Relaxed surfaces of Os2Pt (Cmcm)

Miller indices refer to the conventional cell with roughly a = 2.8 Å, b = 14.4 Å, c = 4.4 Å. A slab's termination, or an adsorbate's site, needn't be the most stable one. Unless it was free, the lattice is the bulk crystal's, which may come from another functional.

A (010) slab (8 Os and 4 Pt atoms), relaxed in r2SCAN:
12
Lattice="2.7477 0 0 0 4.3816 0 0 0 27.2151" pbc="T T F"
Pt 0 1.095 7.329
Os 1.374 3.286 8.085
Os 1.374 1.095 9.677
Os 0 3.286 10.336
Os 0 1.095 11.896
Pt 1.374 3.286 12.802
Pt 1.374 1.095 14.413
Os 0 3.286 15.319
Os 0 1.095 16.879
Os 1.374 3.286 17.538
Os 1.374 1.095 19.13
Pt 0 3.286 19.886

A (010) slab with H added as an adsorbate (1 H, 32 Os and 16 Pt atoms), relaxed in r2SCAN with the first 24 atoms held:
49
Lattice="5.4954 4.3816 0 -5.4954 4.3816 0 0 0 27.2151" pbc="T T F"
Pt 0 1.095 6.079
Pt -2.748 5.477 6.079
Pt 0 5.477 6.079
Pt 2.748 5.477 6.079
Os -4.122 3.286 6.835
Os -1.374 3.286 6.835
Os 1.374 3.286 6.835
Os 4.122 3.286 6.835
Os -1.374 1.095 8.427
Os 1.374 1.095 8.427
Os -1.374 5.477 8.427
Os 1.374 5.477 8.427
Os -2.748 3.286 9.086
Os 0 3.286 9.086
Os 2.748 3.286 9.086
Os 0 7.668 9.086
Os 0 1.095 10.646
Os -2.748 5.477 10.646
Os 0 5.477 10.646
Os 2.748 5.477 10.646
Pt -4.122 3.286 11.552
Pt -1.374 3.286 11.552
Pt 1.374 3.286 11.552
Pt 4.122 3.286 11.552
Pt -1.374 1.095 13.156
Pt 1.374 1.096 13.157
Pt -1.374 5.477 13.156
Pt 1.374 5.477 13.156
Os -2.748 3.285 14.071
Os 0.001 3.287 14.071
Os 2.747 3.287 14.071
Os 0 7.666 14.071
Os -0.003 1.097 15.626
Os -2.745 5.478 15.626
Os 0 5.476 15.636
Os 2.748 5.476 15.636
Os -4.122 3.295 16.283
Os -1.378 3.289 16.289
Os 1.374 3.272 16.293
Os 4.126 3.289 16.289
Os -1.387 1.109 17.872
Os -4.122 5.47 17.873
Os -1.361 5.49 17.872
Os 1.374 5.462 17.875
Pt 0.007 3.286 18.642
Pt 2.741 3.286 18.642
Pt -2.726 3.267 18.667
Pt -0.022 7.649 18.667
H -4.122 4.337 19.429

A (010) slab with H added as an adsorbate (1 H, 32 Os and 16 Pt atoms), relaxed in r2SCAN with the first 24 atoms held:
49
Lattice="5.4954 4.3816 0 -5.4954 4.3816 0 0 0 27.2151" pbc="T T F"
Pt 0 1.095 6.079
Pt -2.748 5.477 6.079
Pt 0 5.477 6.079
Pt 2.748 5.477 6.079
Os -4.122 3.286 6.835
Os -1.374 3.286 6.835
Os 1.374 3.286 6.835
Os 4.122 3.286 6.835
Os -1.374 1.095 8.427
Os 1.374 1.095 8.427
Os -1.374 5.477 8.427
Os 1.374 5.477 8.427
Os -2.748 3.286 9.086
Os 0 3.286 9.086
Os 2.748 3.286 9.086
Os 0 7.668 9.086
Os 0 1.095 10.646
Os -2.748 5.477 10.646
Os 0 5.477 10.646
Os 2.748 5.477 10.646
Pt -4.122 3.286 11.552
Pt -1.374 3.286 11.552
Pt 1.374 3.286 11.552
Pt 4.122 3.286 11.552
Pt 1.374 1.095 13.161
Pt -1.37 5.477 13.155
Pt 1.374 5.477 13.155
Pt 4.118 5.477 13.155
Os -2.75 3.284 14.072
Os 0.003 3.289 14.072
Os 2.745 3.289 14.072
Os 0.003 7.666 14.072
Os -0.009 1.095 15.616
Os -2.739 5.477 15.616
Os 0.009 5.477 15.646
Os 2.739 5.477 15.646
Os -4.122 3.308 16.292
Os -1.374 3.286 16.283
Os 1.374 3.265 16.292
Os 4.122 3.286 16.283
Os 1.374 1.095 17.931
Os -1.356 5.477 17.886
Os 1.374 5.477 17.887
Os 4.103 5.477 17.886
Pt -2.734 3.28 18.639
Pt -0.014 3.293 18.639
Pt 2.761 3.293 18.639
Pt -0.014 7.661 18.639
H 1.374 1.095 19.569

A (010) slab with S added as an adsorbate (32 Os, 16 Pt and 1 S atoms), relaxed in r2SCAN with the first 24 atoms held:
49
Lattice="5.4954 4.3816 0 -5.4954 4.3816 0 0 0 27.2151" pbc="T T F"
Pt 0 1.095 6.079
Pt -2.748 5.477 6.079
Pt 0 5.477 6.079
Pt 2.748 5.477 6.079
Os -4.122 3.286 6.835
Os -1.374 3.286 6.835
Os 1.374 3.286 6.835
Os 4.122 3.286 6.835
Os -1.374 1.095 8.427
Os 1.374 1.095 8.427
Os -1.374 5.477 8.427
Os 1.374 5.477 8.427
Os -2.748 3.286 9.086
Os 0 3.286 9.086
Os 2.748 3.286 9.086
Os 0 7.668 9.086
Os 0 1.095 10.646
Os -2.748 5.477 10.646
Os 0 5.477 10.646
Os 2.748 5.477 10.646
Pt -4.122 3.286 11.552
Pt -1.374 3.286 11.552
Pt 1.374 3.286 11.552
Pt 4.122 3.286 11.552
Pt -1.37 5.477 13.145
Pt 1.37 5.477 13.145
Pt -1.371 1.095 13.157
Pt 1.371 1.095 13.157
Os -2.748 3.286 14.071
Os 0 3.285 14.077
Os 2.748 3.286 14.071
Os 0 7.669 14.077
Os 0 1.095 15.63
Os -2.721 5.477 15.601
Os 0 5.477 15.64
Os 2.721 5.477 15.601
Os -4.113 3.3 16.296
Os -1.382 3.272 16.296
Os 1.382 3.272 16.296
Os 4.113 3.3 16.296
Os -1.354 1.095 17.888
Os 1.354 1.095 17.888
Os -1.362 5.477 17.869
Os 1.362 5.477 17.869
Pt -2.748 3.286 18.652
Pt 2.748 3.286 18.652
Pt 0 3.351 18.719
Pt 0 7.604 18.719
S 0 1.095 19.807

A (010) slab with S added as an adsorbate (32 Os, 16 Pt and 1 S atoms), relaxed in r2SCAN with the first 24 atoms held:
49
Lattice="5.4954 4.3816 0 -5.4954 4.3816 0 0 0 27.2151" pbc="T T F"
Pt 0 1.095 6.079
Pt -2.748 5.477 6.079
Pt 0 5.477 6.079
Pt 2.748 5.477 6.079
Os -4.122 3.286 6.835
Os -1.374 3.286 6.835
Os 1.374 3.286 6.835
Os 4.122 3.286 6.835
Os -1.374 1.095 8.427
Os 1.374 1.095 8.427
Os -1.374 5.477 8.427
Os 1.374 5.477 8.427
Os -2.748 3.286 9.086
Os 0 3.286 9.086
Os 2.748 3.286 9.086
Os 0 7.668 9.086
Os 0 1.095 10.646
Os -2.748 5.477 10.646
Os 0 5.477 10.646
Os 2.748 5.477 10.646
Pt -4.122 3.286 11.552
Pt -1.374 3.286 11.552
Pt 1.374 3.286 11.552
Pt 4.122 3.286 11.552
Pt -1.374 1.1 13.151
Pt 1.372 1.097 13.152
Pt -1.374 5.476 13.156
Pt 1.375 5.479 13.152
Os -2.749 3.296 14.074
Os 0.001 3.296 14.074
Os 2.754 3.284 14.067
Os -0.006 7.666 14.067
Os -0.001 1.097 15.626
Os -2.755 5.48 15.633
Os 0.007 5.48 15.633
Os 2.749 5.479 15.626
Os -4.118 3.292 16.293
Os -1.374 3.296 16.294
Os 1.37 3.292 16.293
Os -1.374 7.645 16.3
Os 4.122 5.447 17.843
Os 1.323 1.112 17.868
Os -1.374 5.453 17.898
Os 1.424 5.494 17.868
Pt 2.763 3.283 18.647
Pt -0.015 7.664 18.647
Pt -2.81 3.269 18.722
Pt 0.062 3.269 18.722
S -1.374 4.538 20.05
